Relaxed structures from a DFT study of Si2 adsorbed on Si-terminated NbSi2(10-12)

They can include metastable forms and reference structures, such as a clean host or a free molecule. Learned potentials proposed many of the starting structures, and made any amorphous part.

A slab (Nb27Si62), relaxed in rev-vdW-DF2 with the first 45 atoms held:
89
Lattice="14.3393 0 0 -4.658 10.7008 0 0 0 22.5" pbc="T T F"
Si 10.837 1.617 6
Si 6.56 2.243 6.037
Si -0.275 5.184 6
Si 9.787 5.81 6.037
Si 2.952 8.751 6
Si -1.325 9.377 6.037
Si 13.782 0.504 6.487
Si 2.67 4.071 6.487
Si 5.897 7.638 6.487
Nb 8.364 0.541 6.881
Si 4.105 1.081 6.863
Nb 11.592 4.108 6.881
Si 7.332 4.648 6.863
Nb 0.479 7.674 6.881
Si 10.559 8.215 6.863
Nb 0.284 2.986 7.313
Nb 3.511 6.553 7.313
Nb 6.738 10.12 7.313
Nb 1.702 0.082 7.744
Nb 4.929 3.648 7.744
Nb 8.156 7.215 7.744
Si 9.119 3.031 7.763
Si -1.993 6.598 7.763
Si 1.234 10.165 7.763
Si 12.238 1.901 8.138
Si 1.126 5.468 8.138
Si 4.353 9.035 8.138
Si 6.803 2.023 8.588
Si 2.526 2.649 8.626
Si 10.03 5.59 8.588
Si 5.753 6.216 8.626
Si -1.082 9.157 8.588
Si 8.981 9.783 8.626
Si 9.748 0.911 9.076
Si -1.364 4.478 9.076
Si 1.863 8.045 9.076
Nb 4.331 0.947 9.47
Si 0.071 1.487 9.451
Nb 7.558 4.514 9.47
Si 3.298 5.054 9.451
Nb 10.785 8.081 9.47
Si 6.525 8.621 9.451
Nb 10.589 3.393 9.901
Nb -0.523 6.96 9.901
Nb 2.704 10.526 9.901
Nb 11.991 0.495 10.3
Si 5.091 3.421 10.321
Nb 0.89 4.054 10.341
Si 8.317 6.993 10.32
Nb 4.126 7.631 10.298
Si -2.802 10.574 10.34
Si 8.218 2.3 10.706
Si 11.447 5.876 10.707
Si 0.358 9.406 10.693
Si 1.724 6.607 11.142
Si 2.732 2.416 11.202
Si 12.836 3.078 11.223
Si 5.963 5.996 11.233
Si 4.948 10.19 11.159
Si 9.181 9.588 11.26
Si 5.726 1.303 11.709
Si 8.929 4.895 11.703
Si -2.201 8.479 11.734
Nb 3.557 4.966 12.035
Nb 6.753 8.512 12.047
Nb 0.289 1.391 12.063
Si 10.405 1.888 12.143
Si -0.686 5.471 12.201
Si 2.589 9.049 12.204
Nb 3.401 0.2 12.401
Nb 6.591 3.766 12.407
Nb 9.807 7.332 12.409
Nb 11.172 4.452 12.842
Si 12.22 0.243 12.926
Nb 7.969 0.888 12.865
Si 4.399 7.44 12.924
Nb 0.084 8.034 12.858
Si 1.27 4.069 12.995
Si 4.209 2.676 13.146
Si 7.414 6.201 13.199
Si -3.795 9.707 13.342
Si 8.92 3.291 13.6
Si 2.039 6.555 13.564
Si -2.175 6.831 13.615
Si 5.003 9.832 13.572
Si 1.065 10.402 13.617
Si 12.681 2.502 13.676
Si 1.841 0.939 14.252
Si 0.443 2.727 14.715

A slab (Nb27Si62), relaxed in rev-vdW-DF2 with the first 45 atoms held:
89
Lattice="14.3393 0 0 -4.658 10.7008 0 0 0 22.5" pbc="T T F"
Si 10.837 1.617 6
Si 6.56 2.243 6.037
Si -0.275 5.184 6
Si 9.787 5.81 6.037
Si 2.952 8.751 6
Si -1.325 9.377 6.037
Si 13.782 0.504 6.487
Si 2.67 4.071 6.487
Si 5.897 7.638 6.487
Nb 8.364 0.541 6.881
Si 4.105 1.081 6.863
Nb 11.592 4.108 6.881
Si 7.332 4.648 6.863
Nb 0.479 7.674 6.881
Si 10.559 8.215 6.863
Nb 0.284 2.986 7.313
Nb 3.511 6.553 7.313
Nb 6.738 10.12 7.313
Nb 1.702 0.082 7.744
Nb 4.929 3.648 7.744
Nb 8.156 7.215 7.744
Si 9.119 3.031 7.763
Si -1.993 6.598 7.763
Si 1.234 10.165 7.763
Si 12.238 1.901 8.138
Si 1.126 5.468 8.138
Si 4.353 9.035 8.138
Si 6.803 2.023 8.588
Si 2.526 2.649 8.626
Si 10.03 5.59 8.588
Si 5.753 6.216 8.626
Si -1.082 9.157 8.588
Si 8.981 9.783 8.626
Si 9.748 0.911 9.076
Si -1.364 4.478 9.076
Si 1.863 8.045 9.076
Nb 4.331 0.947 9.47
Si 0.071 1.487 9.451
Nb 7.558 4.514 9.47
Si 3.298 5.054 9.451
Nb 10.785 8.081 9.47
Si 6.525 8.621 9.451
Nb 10.589 3.393 9.901
Nb -0.523 6.96 9.901
Nb 2.704 10.526 9.901
Nb 11.999 0.494 10.316
Si 5.092 3.424 10.321
Nb 0.9 4.067 10.342
Si 8.317 6.996 10.321
Nb 4.117 7.626 10.304
Si -2.798 10.576 10.332
Si 8.228 2.299 10.715
Si 11.456 5.877 10.718
Si 0.339 9.428 10.71
Si 2.749 2.423 11.17
Si 12.813 3.051 11.188
Si 1.721 6.632 11.175
Si 4.95 10.2 11.169
Si 5.944 5.992 11.259
Si 9.197 9.588 11.294
Si 5.72 1.301 11.707
Si 8.934 4.898 11.71
Si -2.185 8.466 11.712
Nb 0.314 1.416 11.968
Nb 3.519 4.947 12.049
Nb 6.754 8.502 12.026
Si -0.661 5.495 12.207
Si 2.574 9.031 12.213
Si 10.477 1.902 12.253
Nb 3.34 0.217 12.441
Nb 6.587 3.762 12.415
Nb 9.794 7.336 12.407
Nb 7.965 0.88 12.865
Nb 11.197 4.469 12.861
Si 4.366 7.379 12.938
Nb 0.071 8.021 12.866
Si 12.231 0.203 12.96
Si 1.171 3.806 13.06
Si 4.207 2.662 13.152
Si 7.428 6.199 13.211
Si -3.693 9.852 13.358
Si 8.921 3.297 13.597
Si 1.725 6.226 13.586
Si -2.211 6.873 13.611
Si 4.97 9.751 13.567
Si 1.051 10.411 13.613
Si -1.173 2.966 13.668
Si 1.855 1.621 14.177
Si 13.863 0.79 14.64
